Relaxed structures from a DFT study of P on Mo's site in free-standing monolayer 2H-MoTe2

They can include metastable forms and reference structures, such as a clean host or a free molecule. Learned potentials proposed many of the starting structures, and made any amorphous part.

A slab (Mo35PTe72, charge -1, net moment 4 μB), relaxed in r2SCAN+rVV10:
108
Lattice="21.2375 0 0 -10.6187 18.3922 0 0 0 20" pbc="T T F"
Te 1.769 5.226 8.145
Te -6.987 14.264 8.132
Te 6.981 14.251 8.145
Te -5.226 17.315 8.132
Te 7.069 2.035 8.212
Te 14.15 2.047 8.216
Te 10.615 2.051 8.208
Te 17.688 2.052 8.19
Te 0.053 2.203 8.173
Te -1.78 5.147 8.211
Te 5.295 5.119 8.209
Te 8.837 5.112 8.215
Te 12.379 5.118 8.204
Te 15.923 5.119 8.214
Te -3.543 8.19 8.197
Te -0.012 8.211 8.205
Te 3.536 8.202 8.206
Te 7.073 8.181 8.203
Te 10.613 8.188 8.215
Te 14.153 8.178 8.209
Te -5.298 11.227 8.209
Te -1.764 11.244 8.2
Te 1.759 11.248 8.2
Te 5.287 11.233 8.205
Te 8.836 11.251 8.21
Te 12.393 11.257 8.212
Te -3.507 14.289 8.213
Te 0.001 14.301 8.2
Te 3.504 14.3 8.206
Te 8.74 17.25 8.174
Te -1.75 17.371 8.208
Te 1.757 17.369 8.196
Te 5.273 17.364 8.209
Te 3.501 2.027 8.274
Te 10.616 14.351 8.273
Te -8.797 17.344 8.374
Mo 10.63 0.006 10.001
Mo 17.642 0.001 10.001
P 20.337 0.524 10.001
Mo -1.794 3.115 10.001
Mo 5.319 3.083 10
Mo 8.843 3.058 10.001
Mo 12.38 3.08 10.002
Mo 15.929 3.069 10.002
Mo 1.757 3.294 10
Mo 7.064 6.145 10.001
Mo 10.615 6.137 10.002
Mo 14.144 6.134 10.002
Mo -3.552 6.169 10.002
Mo 0.009 6.176 10.001
Mo 3.523 6.168 10.001
Mo -5.306 9.188 10.002
Mo -1.782 9.215 10.002
Mo 1.763 9.221 10.002
Mo 5.305 9.202 10.001
Mo 8.831 9.206 10.001
Mo 12.393 9.209 10.002
Mo -3.524 12.245 10.001
Mo 10.611 12.249 10.001
Mo -7.047 12.272 10.001
Mo -0.001 12.265 10.002
Mo 3.518 12.258 10.002
Mo 7.04 12.262 10.001
Mo -8.649 15.19 9.999
Mo 8.648 15.227 10
Mo -5.279 15.312 10
Mo -1.744 15.325 10.001
Mo 1.749 15.332 10.001
Mo 5.278 15.301 10.001
Mo -6.859 18.293 9.999
Mo -3.53 18.363 10
Mo 3.504 18.386 10.001
Te -8.799 17.345 11.623
Te 3.501 2.026 11.726
Te 10.617 14.352 11.726
Te 7.068 2.034 11.789
Te 14.15 2.047 11.788
Te 10.615 2.051 11.795
Te 17.688 2.052 11.813
Te 0.054 2.202 11.829
Te -1.78 5.147 11.792
Te 5.295 5.118 11.792
Te 8.837 5.112 11.788
Te 12.378 5.118 11.8
Te 15.923 5.119 11.79
Te -3.543 8.19 11.807
Te -0.011 8.211 11.798
Te 3.537 8.201 11.797
Te 7.073 8.181 11.799
Te 10.613 8.188 11.788
Te 14.152 8.178 11.795
Te -5.299 11.228 11.794
Te -1.764 11.244 11.803
Te 1.76 11.248 11.804
Te 5.287 11.233 11.797
Te 8.836 11.252 11.792
Te 12.393 11.258 11.79
Te -3.508 14.29 11.789
Te 0.001 14.302 11.804
Te 3.505 14.301 11.797
Te 8.74 17.249 11.827
Te -1.751 17.371 11.794
Te 1.757 17.369 11.807
Te 5.274 17.364 11.793
Te 1.769 5.225 11.857
Te -6.988 14.266 11.868
Te 6.981 14.252 11.857
Te -5.227 17.316 11.868

A slab (Mo35PTe72, charge -1), relaxed in HSE06:
108
Lattice="21.0747 0 0 -10.5374 18.2512 0 0 0 20" pbc="T T F"
Te 0.066 2.24 8.014
Te 8.63 17.074 8.014
Te 14.033 2.025 8.144
Te 17.541 2.04 8.074
Te -1.77 5.117 8.102
Te 15.8 5.086 8.144
Te 1.785 5.16 8.11
Te 3.515 8.141 8.143
Te 5.245 11.137 8.143
Te 6.962 14.125 8.11
Te 5.221 17.225 8.102
Te 3.528 1.973 8.188
Te 7.023 2.008 8.196
Te 10.528 2.023 8.169
Te 5.268 5.068 8.171
Te 8.781 5.065 8.166
Te 12.29 5.072 8.162
Te -3.518 8.13 8.159
Te -0.007 8.139 8.154
Te 7.024 8.112 8.165
Te 10.541 8.114 8.166
Te 14.049 8.122 8.169
Te -5.263 11.163 8.18
Te -1.765 11.169 8.17
Te 1.742 11.162 8.161
Te 8.782 11.155 8.171
Te 12.31 11.164 8.196
Te -7.02 14.215 8.225
Te -3.527 14.204 8.218
Te -0.018 14.196 8.17
Te 3.486 14.188 8.154
Te 10.592 14.209 8.187
Te -5.284 17.223 8.224
Te -1.762 17.228 8.181
Te 1.738 17.233 8.159
Te -9.059 17.398 8.788
P 20.189 0.511 9.739
Mo 12.294 3.04 9.944
Mo 15.81 3.04 9.908
Mo -1.779 3.095 9.865
Mo 1.82 3.16 9.899
Mo -3.506 6.088 9.93
Mo -0.008 6.092 9.916
Mo 3.513 6.139 9.939
Mo 7.028 6.086 9.948
Mo 14.052 6.084 9.944
Mo -1.76 9.136 9.948
Mo 1.76 9.134 9.943
Mo 5.256 9.133 9.945
Mo 8.781 9.121 9.948
Mo 6.977 12.139 9.939
Mo 3.507 12.159 9.943
Mo 8.712 15.095 9.899
Mo 1.745 15.207 9.948
Mo 5.258 15.212 9.916
Mo 3.512 18.243 9.93
Mo 6.967 18.244 9.865
Mo 5.26 3.047 9.962
Mo 8.788 3.046 9.961
Mo 10.537 6.084 9.951
Mo -5.265 9.125 9.959
Mo 12.293 9.118 9.961
Mo -6.99 12.16 9.986
Mo -3.506 12.154 9.979
Mo -0.005 12.17 9.958
Mo 10.529 12.172 9.961
Mo -5.269 15.21 10.027
Mo -1.741 15.211 9.979
Mo -3.489 18.225 9.986
Mo 0.003 18.248 9.959
Mo 3.61 0.018 10.068
Mo 12.327 15.115 10.068
Te 0.09 2.04 11.595
Te 8.816 17.154 11.595
Te 7.024 2.033 11.745
Te 10.546 2.03 11.741
Te 14.068 2.025 11.711
Te 17.582 2.016 11.677
Te -1.748 5.048 11.707
Te 1.758 5.127 11.723
Te 5.262 5.089 11.728
Te 8.78 5.075 11.741
Te 12.298 5.067 11.731
Te 15.818 5.056 11.711
Te -3.505 8.099 11.733
Te -0.003 8.109 11.718
Te 3.51 8.133 11.742
Te 7.019 8.115 11.73
Te 10.532 8.11 11.741
Te 14.052 8.103 11.741
Te 5.249 11.144 11.742
Te 8.761 11.149 11.728
Te 1.756 11.154 11.735
Te 12.289 11.151 11.745
Te 3.514 14.199 11.718
Te 6.977 14.165 11.723
Te 1.771 17.237 11.732
Te 5.292 17.241 11.708
Te 3.503 2.076 11.762
Te -5.253 11.133 11.769
Te -1.746 11.145 11.754
Te -6.99 14.157 11.838
Te -3.49 14.182 11.772
Te 0.013 14.191 11.754
Te 10.491 14.179 11.762
Te -5.218 17.226 11.838
Te -1.731 17.234 11.769
Te -8.617 17.142 11.986

A slab (Mo35PTe72, charge -1, net moment 2 μB), relaxed in HSE06:
108
Lattice="21.0747 0 0 -10.5374 18.2512 0 0 0 20" pbc="T T F"
Te 3.5 2.024 8.243
Te 7.022 2.019 8.225
Te 10.538 2.031 8.213
Te 14.047 2.027 8.219
Te 17.56 2.03 8.197
Te 0.039 2.176 8.156
Te -1.765 5.098 8.214
Te 5.259 5.08 8.216
Te 8.774 5.07 8.216
Te 12.288 5.073 8.21
Te 15.806 5.074 8.219
Te 1.756 5.155 8.173
Te -3.513 8.124 8.203
Te -0.009 8.138 8.21
Te 3.508 8.134 8.207
Te 7.018 8.115 8.214
Te 10.533 8.117 8.216
Te 14.048 8.11 8.213
Te -5.254 11.138 8.207
Te 5.247 11.146 8.207
Te -1.752 11.156 8.206
Te 1.748 11.159 8.209
Te 8.767 11.157 8.216
Te 12.3 11.161 8.225
Te -6.961 14.157 8.163
Te -3.493 14.185 8.223
Te 0 14.191 8.206
Te 3.486 14.19 8.21
Te 6.951 14.152 8.173
Te 10.534 14.208 8.243
Te 8.673 17.129 8.156
Te -5.204 17.201 8.163
Te -1.735 17.233 8.208
Te 1.746 17.232 8.204
Te 5.24 17.231 8.214
Te -8.761 17.226 8.388
Mo 10.546 0 9.999
Mo 17.517 -0.001 10
P 20.208 0.502 10.001
Mo 8.785 3.039 9.999
Mo 12.291 3.05 9.999
Mo 15.814 3.038 9.999
Mo -1.777 3.082 10
Mo 5.271 3.057 9.999
Mo 1.773 3.204 10
Mo -3.52 6.116 9.999
Mo -0.002 6.118 9.999
Mo 3.504 6.125 9.999
Mo 7.018 6.09 9.999
Mo 10.534 6.086 9.999
Mo 14.042 6.082 9.999
Mo -5.264 9.119 9.999
Mo -1.765 9.14 9.999
Mo 1.751 9.141 9.999
Mo 5.258 9.132 9.999
Mo 8.772 9.129 9.999
Mo 12.298 9.124 9.999
Mo -3.501 12.148 9.999
Mo -6.983 12.166 9.999
Mo -0.004 12.17 9.999
Mo 3.497 12.164 9.999
Mo 6.984 12.154 9.999
Mo 10.525 12.158 9.999
Mo -8.66 15.09 9.999
Mo 8.649 15.114 9.999
Mo -5.257 15.203 9.999
Mo -1.734 15.21 9.999
Mo 1.739 15.21 9.999
Mo 5.238 15.194 9.999
Mo -6.861 18.206 9.999
Mo -3.49 18.216 9.999
Mo 3.482 18.242 9.999
Te -8.761 17.226 11.611
Te 3.5 2.024 11.756
Te 7.022 2.019 11.774
Te 10.538 2.031 11.785
Te 14.047 2.027 11.78
Te 17.56 2.03 11.803
Te 0.04 2.177 11.844
Te -1.765 5.098 11.785
Te 5.259 5.08 11.783
Te 8.774 5.071 11.782
Te 12.288 5.073 11.788
Te 15.806 5.074 11.78
Te 1.756 5.156 11.826
Te -3.513 8.124 11.795
Te -0.009 8.138 11.789
Te 3.509 8.134 11.792
Te 7.018 8.116 11.785
Te 10.533 8.117 11.782
Te 14.048 8.11 11.785
Te -5.254 11.138 11.791
Te 5.247 11.146 11.792
Te -1.752 11.156 11.793
Te 1.748 11.159 11.79
Te 8.767 11.157 11.783
Te 12.3 11.161 11.774
Te -6.961 14.157 11.836
Te -3.493 14.185 11.775
Te 0 14.191 11.793
Te 3.486 14.19 11.789
Te 6.951 14.152 11.826
Te 10.534 14.208 11.755
Te 8.672 17.129 11.844
Te -5.204 17.201 11.836
Te -1.735 17.233 11.791
Te 1.746 17.232 11.795
Te 5.24 17.231 11.784

A slab (Mo35PTe72, charge -1), relaxed in HSE06:
108
Lattice="21.0747 0 0 -10.5374 18.2512 0 0 0 20" pbc="T T F"
Te 0.056 2.241 8.014
Te 8.625 17.082 8.014
Te 14.03 2.028 8.145
Te 17.536 2.043 8.071
Te -1.772 5.119 8.107
Te 15.796 5.087 8.145
Te 1.779 5.174 8.094
Te 3.514 8.141 8.146
Te 5.244 11.138 8.146
Te 6.946 14.124 8.094
Te 5.218 17.227 8.107
Te 3.517 1.966 8.215
Te 7.019 2.006 8.197
Te 10.525 2.026 8.17
Te 5.263 5.066 8.173
Te 8.776 5.065 8.17
Te 12.285 5.075 8.161
Te -3.52 8.13 8.157
Te -0.01 8.144 8.152
Te 7.023 8.113 8.162
Te 10.539 8.119 8.17
Te 14.046 8.123 8.17
Te -5.263 11.16 8.186
Te -1.764 11.168 8.17
Te 1.741 11.163 8.157
Te 8.781 11.161 8.173
Te 12.31 11.17 8.197
Te -7 14.209 8.218
Te -3.519 14.199 8.219
Te -0.017 14.195 8.17
Te 3.479 14.188 8.152
Te 10.593 14.223 8.215
Te -5.267 17.209 8.218
Te -1.759 17.229 8.186
Te 1.737 17.234 8.157
Te -9.042 17.388 8.782
P 20.199 0.506 9.745
Mo 17.504 0.005 9.866
Mo 12.291 3.044 9.945
Mo 15.809 3.041 9.909
Mo 19.285 3.09 9.866
Mo 1.793 3.2 9.902
Mo -3.51 6.092 9.93
Mo -0.005 6.1 9.917
Mo 3.503 6.135 9.939
Mo 7.021 6.091 9.95
Mo 14.047 6.085 9.945
Mo -1.763 9.136 9.948
Mo 1.757 9.139 9.942
Mo 5.259 9.132 9.945
Mo 8.773 9.126 9.95
Mo 6.976 12.15 9.939
Mo 3.501 12.16 9.942
Mo 8.662 15.098 9.902
Mo 1.743 15.21 9.948
Mo 5.253 15.206 9.917
Mo 3.507 18.245 9.93
Mo 10.544 0 9.961
Mo 5.266 3.049 9.966
Mo 8.783 3.042 9.963
Mo 10.535 6.085 9.952
Mo -5.265 9.12 9.961
Mo 12.295 9.124 9.963
Mo -6.99 12.161 9.991
Mo -3.502 12.152 9.981
Mo -0.002 12.169 9.958
Mo 10.53 12.166 9.966
Mo -5.254 15.201 10.034
Mo -1.737 15.208 9.981
Mo -3.489 18.224 9.991
Mo -8.697 15.116 10.077
Mo -6.901 18.225 10.077
Te 0.084 2.046 11.603
Te 8.808 17.156 11.603
Te 10.544 2.033 11.743
Te 14.064 2.027 11.711
Te 17.577 2.02 11.683
Te 3.491 2.071 11.748
Te -1.749 5.051 11.704
Te 1.752 5.143 11.741
Te 5.257 5.091 11.73
Te 8.775 5.076 11.739
Te 12.294 5.07 11.734
Te 15.814 5.058 11.711
Te -3.506 8.099 11.736
Te -0.005 8.114 11.718
Te 3.509 8.134 11.739
Te 7.017 8.116 11.734
Te 10.529 8.114 11.739
Te 14.049 8.103 11.743
Te 5.247 11.145 11.739
Te 1.755 11.154 11.738
Te 8.757 11.154 11.73
Te 3.507 14.199 11.718
Te 6.959 14.163 11.741
Te 10.489 14.192 11.748
Te 1.77 17.238 11.736
Te 5.288 17.241 11.703
Te 7.022 2.032 11.752
Te -5.25 11.128 11.769
Te -1.743 11.143 11.755
Te 12.289 11.154 11.752
Te -3.477 14.175 11.779
Te 0.016 14.189 11.755
Te -1.725 17.235 11.769
Te -6.966 14.144 11.857
Te -5.195 17.212 11.857
Te -8.606 17.136 11.986

A slab (Mo35PTe72, charge -2, net moment 1 μB), relaxed in r2SCAN+rVV10:
108
Lattice="21.2375 0 0 -10.6187 18.3922 0 0 0 20" pbc="T T F"
Te 3.54 2.045 8.202
Te 7.083 2.039 8.223
Te 10.623 2.043 8.223
Te 14.166 2.033 8.225
Te -0.043 2.187 8.162
Te 1.775 5.143 8.209
Te 5.307 5.115 8.223
Te 8.854 5.113 8.216
Te 12.397 5.11 8.222
Te 15.943 5.108 8.226
Te -1.772 5.185 8.182
Te -3.538 8.194 8.211
Te 0.004 8.201 8.214
Te 3.537 8.189 8.207
Te 7.08 8.18 8.222
Te 10.623 8.184 8.223
Te 14.164 8.179 8.22
Te -5.292 11.233 8.212
Te -1.765 11.243 8.212
Te 1.761 11.242 8.212
Te 5.289 11.231 8.212
Te 8.843 11.254 8.224
Te 12.394 11.256 8.225
Te -7.013 14.266 8.179
Te -3.515 14.297 8.214
Te -0.002 14.298 8.213
Te 3.517 14.293 8.222
Te 7.026 14.274 8.198
Te -8.747 17.263 8.162
Te 5.256 17.342 8.201
Te -5.278 17.359 8.21
Te -1.759 17.362 8.207
Te 1.751 17.359 8.211
Te 17.721 2.009 8.252
Te 10.598 14.348 8.256
Te 8.781 17.334 8.259
P 0.88 0.509 9.994
Mo 1.779 3.122 10.004
Mo 5.305 3.064 10.007
Mo 8.851 3.072 10.01
Mo 12.393 3.064 10.012
Mo 15.932 3.064 10.012
Mo -1.791 3.209 10.007
Mo 7.085 6.132 10.01
Mo 10.622 6.134 10.011
Mo 14.167 6.137 10.011
Mo -3.528 6.172 10.011
Mo 0.002 6.165 10.008
Mo 3.539 6.165 10.009
Mo -5.3 9.202 10.011
Mo -1.77 9.212 10.011
Mo 1.774 9.209 10.011
Mo 5.296 9.194 10.011
Mo 8.848 9.203 10.012
Mo 12.398 9.204 10.011
Mo 3.52 12.247 10.012
Mo 7.036 12.239 10.013
Mo -7.039 12.255 10.01
Mo -3.526 12.255 10.011
Mo -0.004 12.259 10.011
Mo 10.618 12.267 10.012
Mo -8.729 15.239 10.006
Mo -5.28 15.311 10.008
Mo -1.757 15.326 10.01
Mo 1.747 15.319 10.012
Mo 5.276 15.306 10.016
Mo 8.733 15.28 10.019
Mo 6.981 18.326 10.019
Mo -7.025 18.374 10.003
Mo -3.51 18.377 10.009
Mo -0.008 18.383 10.011
Mo 3.496 18.367 10.013
Te 3.537 2.043 11.807
Te 7.08 2.039 11.795
Te 10.621 2.043 11.799
Te 14.165 2.034 11.8
Te 17.724 2.015 11.773
Te -0.043 2.171 11.837
Te 1.773 5.137 11.805
Te 5.305 5.113 11.794
Te 8.853 5.113 11.805
Te 12.397 5.11 11.801
Te 15.943 5.109 11.797
Te -1.769 5.182 11.836
Te -3.537 8.194 11.81
Te 0.004 8.198 11.806
Te 3.536 8.186 11.813
Te 7.079 8.178 11.8
Te 10.623 8.184 11.8
Te 14.164 8.179 11.803
Te -5.292 11.233 11.809
Te -1.766 11.243 11.81
Te 1.76 11.241 11.811
Te 5.288 11.229 11.813
Te 8.844 11.253 11.8
Te 12.395 11.256 11.797
Te -7.014 14.27 11.838
Te -3.517 14.298 11.805
Te -0.004 14.297 11.81
Te 3.514 14.292 11.805
Te 7.024 14.27 11.834
Te 10.605 14.348 11.768
Te -8.761 17.27 11.836
Te 5.252 17.342 11.832
Te 8.752 17.317 11.818
Te -5.284 17.361 11.804
Te -1.762 17.362 11.813
Te 1.749 17.359 11.814

A slab (Mo35PTe72, charge -2, net moment 1 μB), relaxed in r2SCAN+rVV10:
108
Lattice="21.2375 0 0 -10.6187 18.3922 0 0 0 20" pbc="T T F"
Te 0.055 2.25 8.026
Te 8.7 17.223 8.027
Te 17.691 2.049 8.109
Te -1.777 5.165 8.134
Te 1.786 5.2 8.121
Te 7.01 14.249 8.121
Te 5.258 17.351 8.135
Te 3.534 1.987 8.225
Te 7.071 2.027 8.202
Te 10.61 2.041 8.186
Te 14.148 2.038 8.166
Te 5.3 5.105 8.19
Te 8.842 5.107 8.188
Te 12.383 5.114 8.176
Te 15.929 5.124 8.166
Te -3.54 8.2 8.164
Te -0.004 8.212 8.165
Te 3.542 8.199 8.169
Te 7.077 8.178 8.185
Te 10.619 8.184 8.188
Te 14.158 8.186 8.185
Te -5.295 11.244 8.188
Te 1.761 11.247 8.173
Te 5.29 11.228 8.169
Te -1.769 11.253 8.18
Te 8.85 11.253 8.19
Te 12.4 11.257 8.202
Te -7.044 14.303 8.209
Te -3.533 14.303 8.211
Te -0.009 14.301 8.18
Te 3.507 14.292 8.165
Te 10.666 14.341 8.225
Te -5.288 17.344 8.21
Te -1.765 17.359 8.187
Te 1.749 17.361 8.164
Te -8.947 17.429 8.51
P 20.366 0.506 9.808
Mo -1.771 3.123 9.9
Mo 15.937 3.062 9.937
Mo 1.802 3.212 9.934
Mo 0 6.164 9.945
Mo 8.739 15.229 9.934
Mo 5.281 15.313 9.945
Mo 7.03 18.367 9.901
Mo 5.306 3.067 9.985
Mo 8.848 3.065 9.981
Mo 12.39 3.069 9.965
Mo 7.073 6.136 9.976
Mo 10.618 6.133 9.975
Mo 14.158 6.131 9.965
Mo -3.534 6.163 9.952
Mo 3.53 6.177 9.967
Mo -5.297 9.197 9.976
Mo -1.773 9.211 9.968
Mo 1.771 9.213 9.967
Mo 5.299 9.204 9.973
Mo 8.843 9.202 9.976
Mo 12.391 9.2 9.981
Mo -7.037 12.248 9.995
Mo -3.523 12.249 9.991
Mo 7.037 12.249 9.967
Mo 0.002 12.262 9.977
Mo 3.527 12.255 9.968
Mo 10.617 12.267 9.985
Mo -5.281 15.312 10.026
Mo -1.749 15.322 9.991
Mo 1.757 15.325 9.968
Mo -3.505 18.366 9.995
Mo 0.007 18.383 9.976
Mo 3.516 18.375 9.952
Mo -8.753 15.264 10.054
Mo -6.976 18.343 10.054
Te 14.175 2.037 11.737
Te 17.725 2.03 11.709
Te 0.061 2.099 11.693
Te -1.763 5.11 11.732
Te 15.944 5.101 11.737
Te 8.833 17.294 11.693
Te 5.313 17.367 11.732
Te 7.074 2.041 11.774
Te 10.626 2.044 11.763
Te 3.507 2.052 11.756
Te 5.294 5.119 11.762
Te 8.844 5.112 11.767
Te 12.393 5.109 11.762
Te 1.762 5.174 11.774
Te -3.531 8.175 11.767
Te -0.003 8.188 11.755
Te 3.535 8.194 11.771
Te 7.073 8.18 11.766
Te 10.615 8.18 11.767
Te 14.163 8.171 11.763
Te -5.287 11.223 11.789
Te -1.756 11.235 11.778
Te 1.769 11.242 11.769
Te 5.292 11.236 11.77
Te 12.39 11.249 11.774
Te 8.834 11.251 11.762
Te -7.022 14.264 11.846
Te -3.505 14.287 11.794
Te 0.013 14.299 11.778
Te 3.527 14.304 11.756
Te 7.02 14.282 11.774
Te 10.596 14.332 11.756
Te -5.243 17.344 11.846
Te -1.743 17.363 11.789
Te 1.775 17.365 11.767
Te -8.666 17.267 11.974

A slab (Mo35PTe72, charge -2, net moment 3 μB), relaxed in r2SCAN+rVV10:
108
Lattice="21.2375 0 0 -10.6187 18.3922 0 0 0 20" pbc="T T F"
Te -1.766 5.216 8.136
Te -6.985 14.255 8.137
Te 3.546 2.047 8.185
Te 7.087 2.042 8.215
Te 10.627 2.045 8.212
Te 14.176 2.029 8.209
Te -0.047 2.182 8.168
Te 1.773 5.138 8.212
Te 5.312 5.116 8.215
Te 8.86 5.115 8.203
Te 12.405 5.108 8.216
Te 15.951 5.102 8.214
Te -3.538 8.194 8.207
Te 0.008 8.206 8.204
Te 3.538 8.186 8.194
Te 7.085 8.181 8.212
Te 10.626 8.189 8.216
Te 14.164 8.178 8.203
Te -5.292 11.231 8.207
Te -1.766 11.242 8.196
Te 1.757 11.239 8.201
Te 5.289 11.226 8.208
Te 8.846 11.262 8.209
Te 12.394 11.262 8.215
Te -3.508 14.296 8.204
Te -0.007 14.295 8.201
Te 3.499 14.281 8.205
Te 6.991 14.261 8.162
Te -8.753 17.261 8.168
Te 5.227 17.316 8.162
Te 8.733 17.303 8.204
Te -5.282 17.358 8.212
Te -1.761 17.363 8.194
Te 1.747 17.359 8.208
Te 17.762 1.989 8.289
Te 10.604 14.387 8.289
Mo 3.588 0.001 9.998
P 0.853 0.492 9.996
Mo 1.795 3.107 9.998
Mo 5.306 3.063 9.999
Mo 8.858 3.078 10
Mo 12.403 3.056 10.001
Mo 15.927 3.065 10.002
Mo -1.746 3.298 9.999
Mo 7.095 6.132 10
Mo 10.625 6.134 10
Mo 14.178 6.141 10.001
Mo -3.515 6.16 10
Mo -0.015 6.173 9.999
Mo 3.545 6.168 9.999
Mo -5.307 9.197 10.001
Mo -1.766 9.218 10
Mo 1.779 9.208 10
Mo 5.296 9.185 10.001
Mo 8.848 9.214 10.001
Mo 12.407 9.208 10.001
Mo 3.511 12.244 10.002
Mo 7.042 12.243 10.003
Mo -7.042 12.269 10.001
Mo -3.519 12.253 10
Mo -0.01 12.256 10.001
Mo 10.617 12.26 10.002
Mo -8.636 15.231 10
Mo -5.28 15.293 10
Mo -1.755 15.329 10
Mo 1.741 15.311 10.002
Mo 5.248 15.291 10.004
Mo 8.648 15.268 10.007
Mo 6.928 18.248 10.006
Mo -3.504 18.379 9.999
Mo -0.016 18.386 10.001
Mo 3.505 18.369 10.003
Te 17.763 1.993 11.716
Te 10.607 14.386 11.717
Te 3.546 2.047 11.811
Te 7.086 2.042 11.783
Te 10.626 2.045 11.789
Te 14.176 2.03 11.795
Te -0.046 2.181 11.827
Te 1.773 5.138 11.786
Te 5.312 5.115 11.783
Te 8.86 5.115 11.797
Te 12.405 5.108 11.785
Te 15.951 5.104 11.787
Te -3.538 8.194 11.793
Te 0.008 8.206 11.796
Te 3.538 8.184 11.806
Te 7.084 8.18 11.789
Te 10.626 8.188 11.785
Te 14.164 8.178 11.798
Te -5.292 11.231 11.793
Te -1.766 11.242 11.804
Te 1.756 11.238 11.801
Te 5.288 11.224 11.795
Te 8.846 11.261 11.795
Te 12.395 11.262 11.788
Te -3.509 14.296 11.796
Te -0.008 14.294 11.801
Te 3.497 14.28 11.8
Te 6.989 14.258 11.846
Te -8.754 17.262 11.827
Te 5.224 17.316 11.846
Te 8.73 17.301 11.812
Te -5.283 17.359 11.786
Te -1.762 17.364 11.806
Te 1.746 17.359 11.796
Te -1.765 5.216 11.863
Te -6.984 14.255 11.864

A slab (Mo35PTe72, charge -2, net moment 3 μB), relaxed in HSE06:
108
Lattice="21.0747 0 0 -10.5374 18.2512 0 0 0 20" pbc="T T F"
Te -1.749 5.183 8.137
Te -6.924 14.145 8.138
Te 3.517 2.03 8.192
Te 7.032 2.027 8.225
Te 10.545 2.03 8.219
Te 14.067 2.015 8.214
Te -0.04 2.168 8.176
Te 1.762 5.101 8.222
Te 5.272 5.076 8.225
Te 8.794 5.077 8.209
Te 12.311 5.07 8.224
Te 15.83 5.067 8.221
Te -3.509 8.133 8.214
Te 0.01 8.146 8.211
Te 3.512 8.124 8.199
Te 7.031 8.117 8.219
Te 10.546 8.127 8.224
Te 14.057 8.116 8.209
Te -5.249 11.146 8.215
Te 5.248 11.138 8.215
Te -1.751 11.157 8.202
Te 1.744 11.153 8.208
Te 8.778 11.175 8.214
Te 12.303 11.176 8.221
Te 6.932 14.146 8.162
Te -3.478 14.187 8.212
Te -0.007 14.185 8.208
Te 3.469 14.17 8.209
Te -8.681 17.133 8.177
Te -5.239 17.227 8.222
Te -1.746 17.231 8.199
Te 1.732 17.227 8.214
Te 5.18 17.181 8.162
Te 8.662 17.168 8.209
Te 17.627 1.978 8.298
Te 10.527 14.277 8.299
Mo 3.564 0.009 10.001
P 0.83 0.479 10.002
Mo 5.261 3.037 10
Mo 12.308 3.032 10
Mo 15.8 3.046 10
Mo 1.79 3.082 10
Mo 8.791 3.058 10
Mo -1.73 3.289 10
Mo -3.485 6.115 10
Mo -0.013 6.13 10
Mo 3.52 6.125 10
Mo 7.043 6.084 10
Mo 10.544 6.087 10
Mo 14.071 6.097 10
Mo -5.266 9.127 10
Mo -1.75 9.15 10
Mo 1.769 9.139 10
Mo 5.256 9.113 10
Mo 8.779 9.143 10
Mo 12.316 9.137 10
Mo 6.988 12.148 10.001
Mo -6.984 12.176 10
Mo -3.489 12.16 10
Mo -0.009 12.162 10
Mo 3.484 12.151 10
Mo 10.537 12.161 10
Mo -8.554 15.109 10.001
Mo 8.573 15.142 10
Mo -5.235 15.175 10
Mo -1.739 15.214 10
Mo 1.728 15.193 10
Mo 5.202 15.171 10
Mo 6.863 18.104 10
Mo -3.473 18.237 10
Mo -0.017 18.246 10
Mo 3.477 18.229 10
Te 17.627 1.978 11.701
Te 10.527 14.277 11.702
Te 3.517 2.031 11.809
Te 7.033 2.027 11.776
Te 10.545 2.031 11.781
Te 14.067 2.015 11.786
Te -0.04 2.169 11.825
Te 1.762 5.101 11.778
Te 5.272 5.076 11.776
Te 8.794 5.077 11.792
Te 12.311 5.07 11.776
Te 15.83 5.067 11.779
Te -3.509 8.133 11.785
Te 0.01 8.145 11.789
Te 3.512 8.124 11.801
Te 7.031 8.117 11.782
Te 10.546 8.127 11.776
Te 14.058 8.116 11.791
Te -5.249 11.146 11.785
Te 5.247 11.138 11.786
Te -1.751 11.156 11.798
Te 1.744 11.153 11.793
Te 8.778 11.175 11.787
Te 12.303 11.176 11.779
Te 6.932 14.146 11.839
Te -3.478 14.187 11.789
Te -0.007 14.185 11.793
Te 3.469 14.17 11.792
Te -8.678 17.132 11.826
Te -5.239 17.227 11.778
Te -1.746 17.231 11.801
Te 1.732 17.227 11.786
Te 5.18 17.182 11.838
Te 8.665 17.17 11.788
Te -1.749 5.183 11.862
Te -6.923 14.145 11.863
